Relaxed surfaces of BaCuSi (P213)

Miller indices refer to the conventional cell with roughly a = 6.6 Å. A slab's termination, or an adsorbate's site, needn't be the most stable one. Unless it was free, the lattice is the bulk crystal's, which may come from another functional.

A (201) slab with N added as an adsorbate (Ba12Cu12NSi12), relaxed in r2SCAN with the first 22 atoms held:
37
Lattice="6.6171 0 0 0 14.7964 0 0 0 24.0761" pbc="T T F"
Ba 2.322 12.357 7.236
Cu 4.266 14.727 7.278
Cu 2.767 3.371 7.426
Ba 4.082 8.594 7.366
Si 4.027 5.266 7.557
Ba 5.925 2.467 7.748
Si 2.439 1.136 7.771
Si 6.028 13.556 8.047
Ba 0.809 6.236 8.126
Si 0.642 9.611 8.187
Cu 5.677 11.327 8.562
Cu 0.899 0.133 9.242
Cu 4.232 5.864 9.781
Cu 2.329 9.351 9.827
Si 3.912 11.068 10.084
Ba 2.467 3.302 10.524
Ba 4.085 14.504 10.562
Si 5.93 4.611 10.785
Si 2.622 7.226 10.791
Ba 0.776 12.13 11.014
Ba 5.776 8.535 11.053
Si 0.604 0.769 11.492
Cu 5.665 2.468 11.664
Cu 0.906 6.011 11.796
Cu 4.226 11.695 12.304
Cu 2.303 0.311 12.975
Si 3.903 2.071 13.277
Ba 4.054 5.718 13.461
Si 2.759 12.955 13.597
N 3.116 3.442 13.817
Ba 2.634 9.396 13.818
Si 5.739 10.763 13.806
Si 0.688 6.672 13.996
Cu 6.062 8.553 14.184
Ba 0.742 3.325 14.278
Cu 0.971 11.872 14.393
Ba 5.675 14.203 14.399

A (201) slab with N added as an adsorbate (Ba12Cu12NSi12), relaxed in r2SCAN with the first 22 atoms held:
37
Lattice="6.6171 0 0 0 14.7964 0 0 0 24.0761" pbc="T T F"
Ba 2.322 12.357 7.236
Cu 4.266 14.727 7.278
Cu 2.767 3.371 7.426
Ba 4.082 8.594 7.366
Si 4.027 5.266 7.557
Ba 5.925 2.467 7.748
Si 2.439 1.136 7.771
Si 6.028 13.556 8.047
Ba 0.809 6.236 8.126
Si 0.642 9.611 8.187
Cu 5.677 11.327 8.562
Cu 0.899 0.133 9.242
Cu 4.232 5.864 9.781
Cu 2.329 9.351 9.827
Si 3.912 11.068 10.084
Ba 2.467 3.302 10.524
Ba 4.085 14.504 10.562
Si 5.93 4.611 10.785
Si 2.622 7.226 10.791
Ba 0.776 12.13 11.014
Ba 5.776 8.535 11.053
Si 0.604 0.769 11.492
Cu 5.628 2.489 11.757
Cu 0.894 6.01 11.792
Cu 4.266 11.648 12.206
Cu 2.411 0.432 13.045
Si 3.925 2.255 13.399
Ba 4.077 5.627 13.432
Si 2.753 12.936 13.638
Ba 2.594 9.449 13.865
Si 0.596 6.759 13.981
Ba 0.747 3.351 14.152
Cu 5.882 8.618 14.221
Si 5.496 10.898 14.193
N 4.14 12 14.17
Cu 0.848 11.937 14.264
Ba 5.577 14.36 14.377

A (201) slab with N added as an adsorbate (Ba12Cu12NSi12), relaxed in r2SCAN with the first 22 atoms held:
37
Lattice="6.6171 0 0 0 14.7964 0 0 0 24.0761" pbc="T T F"
Ba 2.322 12.357 7.236
Cu 4.266 14.727 7.278
Cu 2.767 3.371 7.426
Ba 4.082 8.594 7.366
Si 4.027 5.266 7.557
Ba 5.925 2.467 7.748
Si 2.439 1.136 7.771
Si 6.028 13.556 8.047
Ba 0.809 6.236 8.126
Si 0.642 9.611 8.187
Cu 5.677 11.327 8.562
Cu 0.899 0.133 9.242
Cu 4.232 5.864 9.781
Cu 2.329 9.351 9.827
Si 3.912 11.068 10.084
Ba 2.467 3.302 10.524
Ba 4.085 14.504 10.562
Si 5.93 4.611 10.785
Si 2.622 7.226 10.791
Ba 0.776 12.13 11.014
Ba 5.776 8.535 11.053
Si 0.604 0.769 11.492
Cu 5.673 2.477 11.564
Cu 0.929 5.969 11.8
Cu 4.236 11.703 12.336
Cu 2.323 0.479 13.018
Si 4.053 2.119 13.293
Ba 4.138 5.569 13.453
Si 2.762 13.084 13.536
Ba 2.602 9.402 13.816
Si 5.774 10.69 13.799
Si 0.709 6.575 14.023
Cu 6.049 8.451 14.164
Cu 0.961 11.948 14.283
Ba 0.688 3.207 14.358
N 5.043 2.142 14.646
Ba 5.59 14.359 14.631
